Relaxed surfaces of CaZn3O4 (Pmn21)

Miller indices refer to the conventional cell with roughly a = 6.8 Å, b = 5.9 Å, c = 5.2 Å. A slab's termination, or an adsorbate's site, needn't be the most stable one. Unless it was free, the lattice is the bulk crystal's, which may come from another functional.

A (010) slab (4 Ca, 16 O and 12 Zn atoms), relaxed in r2SCAN:
32
Lattice="5.2985 0 0 0 6.7463 0 0 0 24.8313" pbc="T T F"
O 3.083 0 7.539
Ca 5.291 0 7.479
O 3.279 3.373 7.841
Zn 5.099 3.373 8.209
Zn 2.654 1.636 8.491
Zn 2.654 5.111 8.491
O 0.657 1.743 8.638
O 0.657 5.004 8.638
O 3.311 1.531 10.392
O 3.311 5.215 10.392
Zn 5.26 1.636 10.511
Zn 5.26 5.11 10.511
O 0.649 0 11.316
Zn 2.625 0 11.371
Ca 2.647 3.373 11.382
O 0.347 3.373 11.467
O 2.997 0 13.365
Ca 5.296 0 13.45
O 3.298 3.373 13.515
Zn 5.274 3.373 13.46
Zn 2.611 1.737 14.32
Zn 2.611 5.01 14.32
O 0.662 1.842 14.439
O 0.662 4.905 14.439
O 3.307 1.631 16.193
O 3.307 5.116 16.193
Zn 0.005 1.737 16.341
Zn 0.005 5.009 16.341
Zn 2.45 0 16.622
O 0.63 0 16.99
O 0.434 3.373 17.292
Ca 2.641 3.373 17.352

A (100) slab (4 Ca, 16 O and 12 Zn atoms), relaxed in r2SCAN with the first 16 atoms held:
32
Lattice="5.2985 0 0 0 5.8102 0 0 0 26.9629" pbc="T T F"
O 3.307 3.79 10.883
Zn 2.62 1.961 11.008
Zn 5.27 3.849 11.032
O 0.658 2.02 11.157
Zn 5.255 1.068 12.707
O 3.282 1.185 12.707
O 0.345 4.906 12.707
Ca 2.654 4.859 12.707
O 0.658 2.02 14.256
Zn 2.62 1.961 14.405
Zn 5.27 3.849 14.381
O 3.307 3.79 14.53
O 2.995 0.905 16.08
Ca 0.005 0.952 16.08
O 0.633 4.625 16.08
Zn 2.606 4.742 16.08
O 0.706 1.984 7.534
O 3.356 3.861 7.741
Zn 2.504 2.201 7.931
Zn 5.192 3.612 7.881
Ca 0.021 0.893 9.304
O 3.031 0.928 9.349
Zn 2.647 4.786 9.29
O 0.686 4.605 9.355
O 3.279 3.797 17.678
Zn 2.621 1.933 17.784
Zn 5.264 3.856 17.791
O 0.65 2.025 17.949
Zn 5.115 0.826 19.167
O 3.264 1.057 19.392
O 0.447 4.88 19.4
Ca 2.653 4.775 19.554

A (110) slab (6 Ca, 24 O and 18 Zn atoms), relaxed in r2SCAN with the first 16 atoms held:
48
Lattice="5.2985 0 0 0 8.9034 0 0 0 27.5093" pbc="T T F"
Zn 2.62 5.123 11.912
O 0.658 5.048 12.055
Zn 5.255 3.253 12.344
O 3.282 3.329 12.433
O 0.633 8.13 12.838
Zn 2.606 8.207 12.927
O 3.307 6.411 13.217
Zn 5.27 6.336 13.359
Zn 2.62 2.548 14.13
O 0.658 2.7 14.077
O 2.995 0.59 14.422
Ca 0.005 0.621 14.457
Ca 2.654 5.727 15.217
O 0.345 5.757 15.252
Zn 5.27 3.799 15.544
O 3.307 3.647 15.597
O 0.662 1.342 7.548
Zn 2.489 1.132 7.773
O 3.312 8.365 8.021
Zn 5.137 8.694 8.161
O 0.627 4.382 8.561
O 3.291 2.619 8.751
Zn 5.267 2.632 8.822
Zn 2.458 4.331 8.786
Zn 2.621 7.632 9.688
O 0.68 7.876 9.674
O 3.01 5.705 10.034
Ca 5.287 5.797 10.049
Ca 2.662 1.927 10.834
O 0.339 1.972 10.831
Zn 5.272 0.046 11.175
O 3.307 8.745 11.183
Zn 2.619 0.023 16.342
O 0.644 8.839 16.469
Zn 5.249 7.021 16.724
O 3.283 7.136 16.822
O 0.631 3.107 17.271
Zn 2.631 3.166 17.362
O 3.281 1.327 17.661
Zn 5.268 1.305 17.711
O 0.646 6.453 18.52
Zn 2.657 6.35 18.592
O 3.079 4.432 18.781
Ca 0 4.39 18.936
Zn 5.125 7.901 19.467
O 0.412 0.804 19.582
Ca 2.646 0.729 19.684
O 3.322 7.602 19.91
